Relaxed structures from a DFT study of these cases:
- the reaction AlCl3* + CO(g) → AlCl3(CO)* at a top Al atom (originally bonded to 3 O) on bare α-Al2O3(0001)
- the reaction AlCl3(CO)* + 3 H* (on O) → Al vacancy holding 3 H + AlCl3(CO)(g) at a top Al atom (originally bonded to 3 O) on bare α-Al2O3(0001)
- the reaction Al* + 3 HCl(g) + CO(g) → Al vacancy holding 3 H + AlCl3(CO)(g) at a top Al atom (originally bonded to 3 O) on bare α-Al2O3(0001)
- the etch reaction 1/2 Al2O3(s) + 3 HCl(g) + CO(g) → AlCl3(CO)(g) + 1.5 H2O(g) of bulk Al2O3 (R-3c)
- a top Al atom (originally bonded to 3 O) carrying 3 Cl (the surface has 3 H on its O atoms) on bare α-Al2O3(0001)
- a top Al atom (originally bonded to 3 O) carrying 3 Cl and 1 CO (the surface has 3 H on its O atoms) on bare α-Al2O3(0001)

They can include metastable forms and reference structures, such as a clean host or a free molecule. Learned potentials proposed many of the starting structures, and made any amorphous part.

A slab (56 Al, 1 C, 3 Cl, 3 H and 85 O atoms), relaxed in r2SCAN+rVV10 with the first 35 atoms held:
148
Lattice="12.5758 0 0 -6.2879 10.891 0 0 0 27.5" pbc="T T F"
Al 0.001 0 6
Al 8.085 1.556 6
Al 3.594 3.112 6
Al -0.897 4.668 6
Al 7.187 6.224 6
Al 2.696 7.78 6
Al -1.796 9.335 6
O 11.002 0.59 6.137
O 1.299 1.069 6.137
O 3.871 1.453 6.137
O 6.511 2.146 6.137
O 9.383 2.625 6.137
O -0.621 3.009 6.137
O 2.019 3.702 6.137
O 4.892 4.181 6.137
O 7.464 4.565 6.137
O -2.472 5.258 6.137
O 0.401 5.737 6.137
O 2.972 6.121 6.137
O 5.612 6.814 6.137
O -4.091 7.293 6.137
O -1.519 7.677 6.137
O 1.121 8.369 6.137
O 3.994 8.848 6.137
O 6.565 9.233 6.137
O -3.37 9.925 6.137
O -0.498 10.404 6.137
O 2.074 10.789 6.137
Al 5.391 1.038 7.002
Al 0.899 2.594 7.002
Al 8.984 4.149 7.002
Al 4.492 5.705 7.002
Al 0.001 7.261 7.002
Al -4.491 8.817 7.002
Al 3.594 10.373 7.002
Al 2.694 0.523 7.286
Al 10.78 2.074 7.289
Al 6.286 3.626 7.281
Al 1.797 5.185 7.281
Al -2.69 6.741 7.28
Al 5.385 8.301 7.278
Al 0.9 9.854 7.28
O 4.272 0.063 8.282
O 6.787 0.564 8.285
O 9.592 0.935 8.282
O -0.222 1.624 8.29
O 2.297 2.114 8.286
O 5.1 2.484 8.277
O 7.864 3.181 8.298
O 10.38 3.669 8.297
O 0.605 4.041 8.282
O 3.377 4.725 8.27
O 5.896 5.218 8.272
O 8.695 5.601 8.283
O -1.111 6.282 8.288
O 1.397 6.784 8.274
O 4.206 7.162 8.258
O 6.985 7.841 8.28
O -3.093 8.334 8.291
O -0.283 8.723 8.263
O 2.486 9.406 8.268
O 5.002 9.895 8.282
O -4.781 10.261 8.281
Al 7.182 6.215 9.123
Al -0.002 0.003 9.178
Al 8.083 1.55 9.182
Al 3.59 3.109 9.177
Al -0.892 4.659 9.176
Al 2.705 7.797 9.163
Al -1.782 9.349 9.161
Al 5.386 1.05 9.587
Al 0.886 2.587 9.622
Al 8.972 4.13 9.623
Al 4.474 5.698 9.585
Al 0.046 7.257 9.588
Al -4.498 8.822 9.574
Al 3.585 10.375 9.59
O 4.693 4.072 10.443
O 2.968 6.356 10.392
O 5.775 6.731 10.391
O -1.478 7.922 10.401
O 1.311 8.28 10.437
O 8.357 0.102 10.48
O 11.174 0.468 10.477
O 1.102 0.943 10.452
O 3.874 1.659 10.484
O 6.676 2.049 10.494
O 9.182 2.51 10.487
O -0.618 3.235 10.532
O 2.163 3.614 10.474
O 7.476 4.8 10.526
O -2.327 5.16 10.473
O 0.202 5.594 10.492
O 8.309 7.144 10.522
O 3.805 8.765 10.471
O 6.586 9.403 10.509
O -3.211 9.791 10.491
O -0.695 10.327 10.493
Al -2.577 6.811 11.258
Al 1.867 5.251 11.362
Al 2.665 0.539 11.475
Al 10.777 2.049 11.487
Al 6.24 3.653 11.468
Al 5.332 8.282 11.489
Al 0.89 9.823 11.487
Al 6.968 6.213 11.64
Al 12.564 0.008 11.763
Al 8.089 1.551 11.759
Al 3.556 3.151 11.775
Al -0.959 4.655 11.784
Al 2.68 7.75 11.756
Al -1.801 9.326 11.768
O 1.487 6.641 12.493
O 6.948 0.457 12.63
O 9.595 1.107 12.632
O -0.398 1.537 12.604
O 2.422 2.022 12.57
O 5.101 2.696 12.627
O 7.726 3.149 12.6
O 10.433 3.548 12.599
H 9.468 3.676 12.609
O 3.153 4.685 12.563
O 5.999 5.118 12.598
O -1.392 6.208 12.562
O 4.206 7.285 12.554
O 6.806 7.667 12.625
O -2.957 8.131 12.551
Al -4.515 8.8 12.647
O -0.297 8.861 12.598
O 2.281 9.275 12.632
O 5.164 9.763 12.629
O -4.782 10.469 12.633
O -2.231 10.836 12.632
Al 5.355 1.023 12.705
Al 3.582 10.338 12.808
Al -0.036 7.221 13.048
O 0.344 4.221 13.068
Al 0.902 2.5 13.184
Al 4.436 5.689 13.254
H 7.418 3.176 13.51
C -2.039 4.515 14.836
O 0.91 2.829 14.939
Al 0.067 4.441 14.919
O 9.444 4.651 15.066
Cl 0.22 6.712 15.207
Cl 4.358 5.617 15.382
H 1.035 2.343 15.755
Cl -0.289 4.243 17.091

A slab (56 Al, 1 C, 3 Cl, 3 H and 85 O atoms), relaxed in r2SCAN+rVV10 with the first 35 atoms held:
148
Lattice="12.5758 0 0 -6.2879 10.891 0 0 0 27.5" pbc="T T F"
Al 0.001 0 6
Al 8.085 1.556 6
Al 3.594 3.112 6
Al -0.897 4.668 6
Al 7.187 6.224 6
Al 2.696 7.78 6
Al -1.796 9.335 6
O 11.002 0.59 6.137
O 1.299 1.069 6.137
O 3.871 1.453 6.137
O 6.511 2.146 6.137
O 9.383 2.625 6.137
O -0.621 3.009 6.137
O 2.019 3.702 6.137
O 4.892 4.181 6.137
O 7.464 4.565 6.137
O -2.472 5.258 6.137
O 0.401 5.737 6.137
O 2.972 6.121 6.137
O 5.612 6.814 6.137
O -4.091 7.293 6.137
O -1.519 7.677 6.137
O 1.121 8.369 6.137
O 3.994 8.848 6.137
O 6.565 9.233 6.137
O -3.37 9.925 6.137
O -0.498 10.404 6.137
O 2.074 10.789 6.137
Al 5.391 1.038 7.002
Al 0.899 2.594 7.002
Al 8.984 4.149 7.002
Al 4.492 5.705 7.002
Al 0.001 7.261 7.002
Al -4.491 8.817 7.002
Al 3.594 10.373 7.002
Al 2.693 0.518 7.287
Al 10.787 2.075 7.283
Al 6.285 3.635 7.275
Al 1.796 5.188 7.282
Al -2.692 6.742 7.288
Al 5.392 8.298 7.278
Al 0.897 9.846 7.282
O 4.277 0.059 8.29
O 6.785 0.568 8.29
O 9.598 0.939 8.28
O -0.22 1.621 8.288
O 2.297 2.115 8.286
O 5.107 2.483 8.289
O 7.87 3.169 8.283
O 10.381 3.654 8.301
O 0.606 4.037 8.284
O 3.368 4.733 8.256
O 5.898 5.225 8.268
O 8.698 5.593 8.281
O -1.106 6.282 8.289
O 1.394 6.786 8.277
O 4.207 7.167 8.265
O 6.979 7.844 8.271
O -3.089 8.338 8.28
O -0.287 8.721 8.279
O 2.487 9.404 8.269
O 5.002 9.899 8.28
O -4.775 10.263 8.277
Al 8.092 1.556 9.118
Al 0.012 0 9.174
Al 3.571 3.124 9.162
Al -0.892 4.661 9.18
Al 7.188 6.23 9.161
Al 2.69 7.791 9.168
Al -1.795 9.323 9.181
Al 5.366 1.034 9.581
Al 0.89 2.588 9.628
Al 8.996 4.15 9.618
Al 4.491 5.746 9.575
Al 0.015 7.248 9.615
Al -4.49 8.804 9.585
Al 3.616 10.35 9.582
O 8.357 0.072 10.434
O 4.638 4.092 10.385
O 2.98 6.359 10.402
O 5.823 6.692 10.429
O 11.156 0.479 10.479
O 1.108 0.947 10.451
O 3.876 1.667 10.486
O 6.711 2.076 10.527
O 9.162 2.529 10.545
O -0.598 3.231 10.536
O 2.169 3.612 10.494
O 7.473 4.737 10.468
O -2.272 5.138 10.455
O 0.25 5.586 10.499
O 8.319 7.167 10.469
O -1.508 7.895 10.457
O 1.307 8.267 10.453
O 3.818 8.75 10.471
O 6.581 9.417 10.491
O -3.203 9.799 10.494
O -0.677 10.331 10.502
Al 6.13 3.721 11.275
Al 1.903 5.255 11.392
Al -2.656 6.719 11.424
Al 2.673 0.534 11.479
Al 10.782 2.091 11.508
Al 5.386 8.238 11.492
Al 0.887 9.788 11.48
Al 8.131 1.412 11.626
Al 12.56 0 11.742
Al 7.18 6.16 11.746
Al 3.545 3.142 11.789
Al -0.879 4.671 11.766
Al 2.727 7.753 11.766
Al -1.801 9.312 11.778
O 6.055 5.037 12.525
O 1.536 6.656 12.54
O 6.987 0.508 12.63
O 9.563 1.142 12.639
O -0.414 1.532 12.578
O 2.432 2.02 12.602
O 5.166 2.713 12.551
O -2.041 3.583 12.649
O 3.219 4.69 12.592
O 8.745 5.686 12.573
O -1.275 6.205 12.563
O 4.241 7.27 12.559
O 6.814 7.691 12.621
O -2.936 8.187 12.626
O -0.274 8.905 12.626
O 2.307 9.299 12.621
O 5.17 9.765 12.626
O -4.785 10.487 12.627
O -2.206 10.855 12.625
Al 5.378 1.04 12.7
H 9.688 4.061 12.665
Al -4.508 8.821 12.706
Al 3.607 10.365 12.824
O 0.528 4.204 13.063
Al -0.002 7.266 13.069
Al 0.89 2.425 13.231
Al 4.553 5.677 13.234
H 8.851 5.998 13.475
Al 0.494 4.859 14.747
O 0.017 6.649 14.764
C -1.501 4.331 15.27
Cl 4.823 5.723 15.343
Cl 0.697 2.341 15.393
H 0.559 7.054 15.452
O 10.057 4.083 15.67
Cl 1.669 5.133 16.498

A slab (56 Al, 1 C, 3 Cl, 3 H and 85 O atoms), relaxed in r2SCAN+rVV10 with the first 35 atoms held:
148
Lattice="12.5758 0 0 -6.2879 10.891 0 0 0 27.5" pbc="T T F"
Al 0.001 0 6
Al 8.085 1.556 6
Al 3.594 3.112 6
Al -0.897 4.668 6
Al 7.187 6.224 6
Al 2.696 7.78 6
Al -1.796 9.335 6
O 11.002 0.59 6.137
O 1.299 1.069 6.137
O 3.871 1.453 6.137
O 6.511 2.146 6.137
O 9.383 2.625 6.137
O -0.621 3.009 6.137
O 2.019 3.702 6.137
O 4.892 4.181 6.137
O 7.464 4.565 6.137
O -2.472 5.258 6.137
O 0.401 5.737 6.137
O 2.972 6.121 6.137
O 5.612 6.814 6.137
O -4.091 7.293 6.137
O -1.519 7.677 6.137
O 1.121 8.369 6.137
O 3.994 8.848 6.137
O 6.565 9.233 6.137
O -3.37 9.925 6.137
O -0.498 10.404 6.137
O 2.074 10.789 6.137
Al 5.391 1.038 7.002
Al 0.899 2.594 7.002
Al 8.984 4.149 7.002
Al 4.492 5.705 7.002
Al 0.001 7.261 7.002
Al -4.491 8.817 7.002
Al 3.594 10.373 7.002
Al 2.693 0.516 7.282
Al 10.788 2.078 7.287
Al 6.287 3.636 7.276
Al 1.792 5.187 7.279
Al -2.691 6.74 7.293
Al 5.392 8.298 7.279
Al 0.898 9.846 7.281
O 3.37 4.735 8.246
O 4.28 0.055 8.283
O 6.791 0.571 8.29
O 9.603 0.941 8.284
O -0.221 1.618 8.291
O 2.297 2.106 8.267
O 5.109 2.482 8.277
O 7.868 3.176 8.292
O 10.379 3.658 8.308
O 0.598 4.037 8.278
O 5.901 5.228 8.275
O 8.692 5.593 8.299
O -1.109 6.284 8.288
O 1.394 6.787 8.271
O 4.211 7.167 8.265
O 6.976 7.842 8.28
O -3.092 8.335 8.281
O -0.287 8.722 8.276
O 2.491 9.406 8.269
O 5.005 9.9 8.288
O -4.776 10.259 8.279
Al 8.099 1.562 9.121
Al 3.567 3.12 9.131
Al -0.896 4.665 9.196
Al 7.183 6.234 9.181
Al 2.69 7.788 9.162
Al -1.795 9.323 9.178
Al -6.272 10.889 9.184
Al 5.38 1.034 9.57
Al 0.881 2.582 9.615
Al 8.996 4.157 9.638
Al 4.486 5.74 9.574
Al 0.013 7.254 9.61
Al -4.491 8.798 9.583
Al 3.625 10.354 9.587
O 8.366 0.079 10.433
O 1.105 0.941 10.448
O 2.172 3.594 10.433
O 4.658 4.078 10.362
O 2.975 6.358 10.395
O 1.312 8.276 10.437
O 11.165 0.484 10.501
O 3.887 1.655 10.457
O 6.715 2.078 10.53
O -0.588 3.234 10.546
O 7.464 4.736 10.523
O -2.273 5.145 10.476
O 0.237 5.599 10.484
O 5.813 6.68 10.458
O 8.309 7.17 10.491
O -1.509 7.896 10.453
O 3.828 8.748 10.477
O 6.588 9.41 10.509
O -3.204 9.794 10.489
O -0.672 10.336 10.493
O 9.17 2.536 10.554
Al 6.122 3.721 11.3
Al 1.859 5.232 11.376
Al -2.65 6.717 11.441
Al 2.679 0.516 11.461
Al 10.8 2.109 11.533
Al 5.387 8.245 11.505
Al 0.894 9.795 11.467
Al 8.145 1.419 11.628
Al 3.551 3.102 11.707
Al 2.723 7.759 11.748
Al -0.009 0.017 11.766
Al -0.844 4.691 11.815
Al 7.162 6.156 11.792
Al -1.791 9.304 11.773
O 2.459 1.996 12.541
O 5.163 2.709 12.541
O 3.206 4.648 12.453
O 1.551 6.662 12.515
O 7 0.514 12.629
O 9.576 1.152 12.647
O -0.38 1.552 12.629
O 6.003 5.059 12.614
O 8.74 5.691 12.603
O -1.259 6.233 12.6
O 4.23 7.282 12.59
O 6.804 7.695 12.649
O -2.931 8.188 12.621
O -0.261 8.911 12.601
O 2.311 9.306 12.605
O 5.172 9.774 12.641
O -4.775 10.483 12.629
O -2.197 10.849 12.612
Al 5.387 1.033 12.67
O -2.011 3.589 12.66
H 9.717 4.061 12.709
Al -4.505 8.816 12.656
Al 3.605 10.372 12.825
O 0.621 4.276 12.969
Al 0.037 7.284 13.071
Al 0.948 2.505 13.162
Al 4.416 5.652 13.165
H 8.885 5.998 13.502
O 1.174 2.859 14.883
Al 0.95 4.676 14.919
C -1.229 4.476 15.204
Cl 3.449 5.402 15.191
Cl 0.33 6.961 15.225
O -2.291 4.466 15.574
H 1.433 2.4 15.682
Cl 0.916 4.556 17.145

A molecule (1 Al, 1 C, 3 Cl and 1 O atoms), relaxed in r2SCAN+rVV10:
6
pbc="F F F"
Al 0.3 0.531 -0.456
Cl -1.35 0.77 -1.72
Cl 0.652 1.992 0.999
Cl 1.926 -0.586 -1.152
C -0.544 -0.963 0.83
O -0.986 -1.744 1.498
